Relaxed structures: F-43m CuI(100) on C2/m Ga2O3(100)

2 cells of CuI(100) on 2 of Ga2O3(100), with [001] along [001]; the film is strained by +1.6% and −3.0% in the plane and +1.2% along its normal. The learned potential PET-MAD placed the film on the substrate, for up to three pairs of terminations. DFT then relaxed up to 6 Å on each side of the interface, with the rest of the substrate held and the rest of the film rigid, and the same atoms of each slab alone.

The interface (14 Cu, 32 Ga, 14 I and 48 O atoms), relaxed in r2SCAN+rVV10:
108
Lattice="0 5.807 0 -6.0793 0 0 0 0 57.6" pbc="T T F"
O -4.562 1.219 7.189
O -1.522 1.219 7.189
O -4.56 4.522 7.208
O -1.52 4.522 7.208
Ga -3.042 5.777 7.466
Ga -0.002 5.777 7.466
Ga -4.56 2.866 8.067
Ga -1.52 2.866 8.067
O -3.04 2.854 9.129
O 0 2.854 9.129
O -3.04 5.8 9.357
O 0 5.8 9.357
Ga -4.559 5.769 10.372
Ga -1.52 5.769 10.372
Ga -3.042 2.958 11.078
Ga -0.002 2.958 11.078
O -4.561 4.153 11.213
O -1.522 4.153 11.213
O -4.561 1.573 11.282
O -1.521 1.573 11.282
O -3.04 2.749 13.101
O 0 2.749 13.101
O -3.04 0.141 13.189
O 0 0.141 13.189
Ga -4.559 1.353 13.269
Ga -1.52 1.353 13.269
Ga -3.04 4.341 14.077
Ga 0 4.341 14.077
O -4.559 4.299 15.116
O -1.52 4.299 15.116
O -4.559 1.485 15.2
O -1.52 1.485 15.2
Ga -3.04 1.442 16.238
Ga 0 1.442 16.238
Ga -4.559 4.431 17.046
Ga -1.52 4.431 17.046
O -3.04 5.643 17.126
O 0 5.643 17.126
O -3.04 3.035 17.214
O 0 3.035 17.214
O -4.559 4.206 19.043
O -1.52 4.206 19.043
O -4.559 1.599 19.131
O -1.52 1.599 19.131
Ga -3.04 2.811 19.211
Ga 0 2.811 19.211
Ga -4.559 5.799 20.018
Ga -1.52 5.799 20.018
O -3.04 2.943 21.141
O 0 2.943 21.141
O -3.04 5.756 21.057
O 0 5.756 21.057
Ga -4.559 2.9 22.18
Ga -1.52 2.9 22.18
Ga -3.04 0.081 22.987
Ga 0 0.081 22.987
O -4.559 1.293 23.067
O -1.52 1.293 23.067
O -4.559 4.492 23.155
O -1.52 4.492 23.155
O -3.037 5.666 24.976
O -0.002 5.667 24.981
O -3.036 3.082 25.06
O -0.003 3.079 25.06
Ga -4.561 4.277 25.162
Ga -1.518 4.282 25.165
Ga -3.03 1.465 25.902
Ga -0.01 1.466 25.914
O -4.554 1.426 26.911
O -1.525 1.427 26.945
O -4.56 4.391 27.105
O -1.52 4.394 27.115
Ga -3.044 4.342 28.147
Ga -6.075 4.4 28.17
Ga -4.58 1.491 28.795
Ga -1.497 1.491 28.863
O -6.072 2.744 29.002
O -3.05 2.7 29.023
O -6.065 0.225 29.055
O -3.049 0.166 29.094
Cu -3.194 5.649 31.142
I -4.812 4.069 32.03
I -1.526 1.427 32.056
Cu -3.175 2.79 33.55
Cu -0.091 5.644 33.55
I -4.668 1.302 35.07
I -1.64 4.222 35.07
Cu -0.116 2.76 36.575
Cu -3.156 5.663 36.575
I -1.636 1.308 38.089
I -4.676 4.211 38.089
Cu -3.156 2.76 39.603
Cu -0.116 5.663 39.603
I -4.676 1.308 41.118
I -1.636 4.211 41.118
Cu -0.116 2.76 42.632
Cu -3.156 5.663 42.632
I -1.636 1.308 44.146
I -4.676 4.211 44.146
Cu -3.156 2.76 45.661
Cu -0.116 5.663 45.661
I -4.666 1.307 47.145
I -1.62 4.21 47.198
Cu -0.038 2.789 48.826
Cu -3.121 5.674 48.819
Cu -3.713 2.248 49.494
I -1.538 1.287 50.305
I -4.745 4.364 50.348

The strained slab of F-43m CuI(100) alone (14 Cu and 14 I atoms), relaxed in r2SCAN+rVV10:
28
Lattice="0 5.807 0 -6.0793 0 0 0 0 32" pbc="T T F"
I -1.529 1.325 6.812
I -4.742 4.053 6.77
Cu -3.709 0.367 7.622
Cu -3.115 2.742 8.297
Cu -0.031 5.627 8.296
I -1.617 4.21 9.919
I -4.662 1.306 9.971
Cu -0.116 2.755 11.457
Cu -3.156 5.658 11.457
I -1.636 1.303 12.971
I -4.676 4.206 12.971
Cu -3.156 2.755 14.485
Cu -0.116 5.658 14.485
I -4.676 1.303 16
I -1.636 4.206 16
Cu -0.116 2.755 17.514
Cu -3.156 5.658 17.514
I -1.636 1.303 19.028
I -4.676 4.206 19.028
Cu -3.156 2.755 20.543
Cu -0.116 5.658 20.543
I -4.666 1.302 22.027
I -1.62 4.205 22.08
Cu -0.038 2.784 23.707
Cu -3.121 5.669 23.701
Cu -3.713 2.243 24.376
I -1.538 1.282 25.187
I -4.745 4.359 25.23

The interface (14 Cu, 32 Ga, 14 I and 48 O atoms), relaxed in r2SCAN+rVV10:
108
Lattice="0 5.807 0 -6.0793 0 0 0 0 60.48" pbc="T T F"
O -4.562 1.219 6.923
O -1.522 1.219 6.923
O -4.56 4.522 6.942
O -1.52 4.522 6.942
Ga -3.042 5.777 7.2
Ga -0.002 5.777 7.2
Ga -4.56 2.866 7.801
Ga -1.52 2.866 7.801
O -3.04 2.854 8.863
O 0 2.854 8.863
O -3.04 5.8 9.091
O 0 5.8 9.091
Ga -4.559 5.769 10.106
Ga -1.52 5.769 10.106
Ga -3.042 2.958 10.812
Ga -0.002 2.958 10.812
O -4.561 4.153 10.947
O -1.522 4.153 10.947
O -4.561 1.573 11.016
O -1.521 1.573 11.016
O -3.04 2.749 12.835
O 0 2.749 12.835
O -3.04 0.141 12.923
O 0 0.141 12.923
Ga -4.559 1.353 13.003
Ga -1.52 1.353 13.003
Ga -3.04 4.341 13.811
Ga 0 4.341 13.811
O -4.559 4.299 14.85
O -1.52 4.299 14.85
O -4.559 1.485 14.934
O -1.52 1.485 14.934
Ga -3.04 1.442 15.972
Ga 0 1.442 15.972
Ga -4.559 4.431 16.78
Ga -1.52 4.431 16.78
O -3.04 3.035 16.948
O 0 3.035 16.948
O -3.04 5.643 16.86
O 0 5.643 16.86
O -4.559 4.206 18.776
O -1.52 4.206 18.776
O -4.559 1.599 18.865
O -1.52 1.599 18.865
Ga -3.04 2.811 18.945
Ga 0 2.811 18.945
Ga -4.559 5.799 19.752
Ga -1.52 5.799 19.752
O -3.04 5.756 20.791
O 0 5.756 20.791
O -3.04 2.943 20.875
O 0 2.943 20.875
Ga -4.559 2.9 21.914
Ga -1.52 2.9 21.914
Ga -3.04 0.081 22.721
Ga 0 0.081 22.721
O -4.559 1.293 22.801
O -1.52 1.293 22.801
O -4.559 4.492 22.889
O -1.52 4.492 22.889
O -6.077 5.668 24.71
O -3.039 5.668 24.71
O -6.077 3.088 24.779
O -3.038 3.088 24.781
Ga -4.558 4.284 24.905
Ga -1.518 4.283 24.905
Ga -6.075 1.474 25.623
Ga -3.038 1.473 25.624
O -4.557 1.444 26.639
O -1.517 1.444 26.634
O -4.558 4.387 26.853
O -1.517 4.386 26.852
Ga -6.078 4.378 27.915
Ga -3.037 4.378 27.912
Ga -4.557 1.47 28.532
Ga -1.517 1.469 28.524
O -6.079 0.219 28.786
O -3.033 0.221 28.776
O -3.037 2.725 28.775
O 0 2.723 28.771
I -4.548 4.769 31.714
Cu -3.569 3.911 33.81
Cu -5.486 5.694 33.798
I -1.49 4.804 35.011
I -4.53 1.894 35.068
Cu -2.987 0.442 36.559
Cu -6.065 3.361 36.556
I -1.487 1.901 38.07
I -4.527 4.805 38.07
Cu -6.047 0.45 39.585
Cu -3.007 3.353 39.585
I -4.527 1.901 41.099
I -1.487 4.805 41.099
Cu -3.007 0.45 42.613
Cu -6.047 3.353 42.613
I -1.487 1.901 44.128
I -4.527 4.805 44.128
Cu -6.047 0.45 45.642
Cu -3.007 3.353 45.642
I -4.527 1.901 47.156
I -1.487 4.805 47.156
Cu -2.991 0.45 48.671
Cu -6.068 3.346 48.673
I -1.492 1.901 50.218
I -4.53 4.805 50.167
Cu -5.484 1.016 51.437
Cu -3.581 2.783 51.437
I -4.535 1.9 53.544

The strained slab of F-43m CuI(100) alone (14 Cu and 14 I atoms), relaxed in r2SCAN+rVV10:
28
Lattice="0 5.807 0 -6.0793 0 0 0 0 35.84" pbc="T T F"
I -4.516 4.816 6.991
Cu -3.564 3.938 9.1
Cu -5.472 5.712 9.091
I -1.476 4.818 10.312
I -4.516 1.916 10.366
Cu -2.982 0.45 11.859
Cu -6.06 3.364 11.861
I -1.482 1.91 13.376
I -4.522 4.813 13.376
Cu -6.041 0.458 14.89
Cu -3.002 3.361 14.89
I -4.522 1.91 16.405
I -1.482 4.813 16.405
Cu -3.002 0.458 17.919
Cu -6.041 3.361 17.919
I -1.482 1.91 19.433
I -4.522 4.813 19.433
Cu -6.041 0.458 20.947
Cu -3.002 3.361 20.947
I -4.522 1.91 22.462
I -1.482 4.813 22.462
Cu -2.986 0.459 23.977
Cu -6.063 3.355 23.979
I -1.487 1.909 25.524
I -4.525 4.813 25.473
Cu -5.479 1.025 26.743
Cu -3.576 2.792 26.743
I -4.53 1.909 28.849
